Relaxed structures: Ba2SrSiCl2

In Ba2SrSiCl2, a fraction x of the Ba atoms was replaced by Ca. Every composition used one cell of 12 atoms with 4 of these sites, and the atoms and the lattice relaxed.

Ba2SrSiCl2 (Immm), relaxed in r2SCAN (our DFT code):
{"group": "Immm", "cell": {"a": 4.804, "b": 6.361, "c": 13.603}, "sites": [["Ba", "4i", 0, 0, 0.3424], ["Cl", "4j", 0, 0.5, 0.3433], ["Si", "2d", 0, 0.5, 0], ["Sr", "2a", 0, 0, 0]]}

Ba2SrSiCl2 (started in Immm), relaxed in PBEsol (our DFT code) (doubtful: it relaxed to a cell whose proportions differ from the given one's by over 8%):
{"group": "C2/m", "cell": {"a": 7.829, "b": 13.269, "c": 4.703, "beta": 126.91}, "sites": [["Ba", "4g", 0, 0.3383, 0], ["Cl", "4h", 0, 0.1565, 0.5], ["Si", "2d", 0, 0.5, 0.5], ["Sr", "2a", 0, 0, 0]]}

Ba2SrSiCl2 (started in Immm), relaxed in HSE06 (VASP):
{"group": "C2/m", "cell": {"a": 7.952, "b": 13.904, "c": 4.8, "beta": 127.12}, "sites": [["Ba", "4g", 0, 0.3466, 0], ["Cl", "4h", 0, 0.1598, 0.5], ["Si", "2d", 0, 0.5, 0.5], ["Sr", "2a", 0, 0, 0]]}

Ba3Sr2CaSi2Cl4 (C2), relaxed in PBEsol (our DFT code) (doubtful: it relaxed to a cell whose proportions differ from the given one's by over 8%):
{"group": "C2", "cell": {"a": 7.704, "b": 13.295, "c": 7.691, "beta": 106.57}, "sites": [["Ba", "2a", 0, 0.3302, 0], ["Ba", "2a", 0, 0.6569, 0], ["Ba", "2b", 0, 0.159, 0.5], ["Ca", "2b", 0, 0.8555, 0.5], ["Cl", "4c", 0.2107, 0.6746, 0.7106], ["Cl", "4c", 0.2425, 0.8375, 0.263], ["Si", "4c", 0.2459, 0.9941, 0.7529], ["Sr", "2a", 0, 0.9868, 0], ["Sr", "2b", 0, 0.4995, 0.5]]}

Ba3Sr2CaSi2Cl4 (C2), relaxed in HSE06 (VASP):
{"group": "C2", "cell": {"a": 7.818, "b": 13.805, "c": 7.798, "beta": 105.97}, "sites": [["Ba", "2a", 0, 0.3369, 0], ["Ba", "2a", 0, 0.6497, 0], ["Ba", "2b", 0, 0.1532, 0.5], ["Ca", "2b", 0, 0.8613, 0.5], ["Cl", "4c", 0.2068, 0.6793, 0.707], ["Cl", "4c", 0.2434, 0.8346, 0.2622], ["Si", "4c", 0.2447, 0.9943, 0.7531], ["Sr", "2a", 0, 0.979, 0], ["Sr", "2b", 0, 0.5035, 0.5]]}

BaSrCaSiCl2 (Imm2), relaxed in r2SCAN (our DFT code):
{"group": "Imm2", "cell": {"a": 4.599, "b": 6.242, "c": 13.465}, "sites": [["Ba", "2a", 0, 0, 0.3438], ["Ca", "2a", 0, 0, 0.64], ["Cl", "2b", 0, 0.5, 0.3372], ["Cl", "2b", 0, 0.5, 0.6637], ["Si", "2b", 0, 0.5, 0.0096], ["Sr", "2a", 0, 0, 0.0056]]}

BaSrCaSiCl2 (Imm2), relaxed in PBEsol (our DFT code) (doubtful: it relaxed to a cell whose proportions differ from the given one's by over 8%):
{"group": "Imm2", "cell": {"a": 4.517, "b": 6.155, "c": 13.204}, "sites": [["Ba", "2a", 0, 0, 0.3421], ["Ca", "2a", 0, 0, 0.6444], ["Cl", "2b", 0, 0.5, 0.3347], ["Cl", "2b", 0, 0.5, 0.6636], ["Si", "2b", 0, 0.5, 0.0095], ["Sr", "2a", 0, 0, 0.0056]]}

BaSrCaSiCl2 (Imm2), relaxed in r2SCAN+SOC (our DFT code):
{"group": "Imm2", "cell": {"a": 4.599, "b": 6.242, "c": 13.464}, "sites": [["Ba", "2a", 0, 0, 0.3438], ["Ca", "2a", 0, 0, 0.64], ["Cl", "2b", 0, 0.5, 0.3371], ["Cl", "2b", 0, 0.5, 0.6637], ["Si", "2b", 0, 0.5, 0.0097], ["Sr", "2a", 0, 0, 0.0056]]}

BaSrCaSiCl2 (started in Imm2), relaxed in HSE06 (VASP):
{"group": "C2", "cell": {"a": 7.758, "b": 13.643, "c": 4.619, "beta": 126.52}, "sites": [["Ba", "2a", 0, 0.3457, 0], ["Ca", "2a", 0, 0.6356, 0], ["Cl", "2b", 0, 0.1653, 0.5], ["Cl", "2b", 0, 0.8394, 0.5], ["Si", "2b", 0, 0.5082, 0.5], ["Sr", "2a", 0, 0.0057, 0]]}

BaSr2Ca3Si2Cl4 (C2), relaxed in PBEsol (our DFT code) (doubtful: it relaxed to a cell whose proportions differ from the given one's by over 8%):
{"group": "C2", "cell": {"a": 7.464, "b": 12.952, "c": 7.452, "beta": 108.21}, "sites": [["Ba", "2b", 0, 0.1663, 0.5], ["Ca", "2a", 0, 0.3497, 0], ["Ca", "2a", 0, 0.6433, 0], ["Ca", "2b", 0, 0.8538, 0.5], ["Cl", "4c", 0.2214, 0.824, 0.2242], ["Cl", "4c", 0.2413, 0.6756, 0.7644], ["Si", "4c", 0.245, 0.495, 0.2504], ["Sr", "2a", 0, 0.9974, 0], ["Sr", "2b", 0, 0.5002, 0.5]]}

BaSr2Ca3Si2Cl4 (C2), relaxed in HSE06 (VASP):
{"group": "C2", "cell": {"a": 7.594, "b": 13.326, "c": 7.584, "beta": 107.61}, "sites": [["Ba", "2b", 0, 0.1623, 0.5], ["Ca", "2a", 0, 0.356, 0], ["Ca", "2a", 0, 0.6379, 0], ["Ca", "2b", 0, 0.8612, 0.5], ["Cl", "4c", 0.2239, 0.8236, 0.2279], ["Cl", "4c", 0.2433, 0.6734, 0.7665], ["Si", "4c", 0.2449, 0.4955, 0.2507], ["Sr", "2a", 0, 0.9948, 0], ["Sr", "2b", 0, 0.5029, 0.5]]}

SrCa2SiCl2 (Immm), relaxed in r2SCAN (our DFT code):
{"group": "Immm", "cell": {"a": 4.299, "b": 6.051, "c": 12.959}, "sites": [["Ca", "4i", 0, 0, 0.353], ["Cl", "4j", 0, 0.5, 0.3191], ["Si", "2d", 0, 0.5, 0], ["Sr", "2a", 0, 0, 0]]}

SrCa2SiCl2 (started in Immm), relaxed in PBEsol (our DFT code) (doubtful: it relaxed to a cell whose proportions differ from the given one's by over 8%):
{"group": "C2/m", "cell": {"a": 7.309, "b": 12.782, "c": 4.205, "beta": 125.1}, "sites": [["Ca", "4g", 0, 0.3497, 0], ["Cl", "4h", 0, 0.1814, 0.5], ["Si", "2d", 0, 0.5, 0.5], ["Sr", "2a", 0, 0, 0]]}

SrCa2SiCl2 (Immm), relaxed in r2SCAN+SOC (our DFT code):
{"group": "Immm", "cell": {"a": 4.299, "b": 6.051, "c": 12.959}, "sites": [["Ca", "4i", 0, 0, 0.353], ["Cl", "4j", 0, 0.5, 0.3191], ["Si", "2d", 0, 0.5, 0], ["Sr", "2a", 0, 0, 0]]}

SrCa2SiCl2 (started in Immm), relaxed in HSE06 (VASP):
{"group": "C2/m", "cell": {"a": 7.456, "b": 13.057, "c": 4.337, "beta": 125.56}, "sites": [["Ca", "4g", 0, 0.3552, 0], ["Cl", "4h", 0, 0.1808, 0.5], ["Si", "2d", 0, 0.5, 0.5], ["Sr", "2a", 0, 0, 0]]}
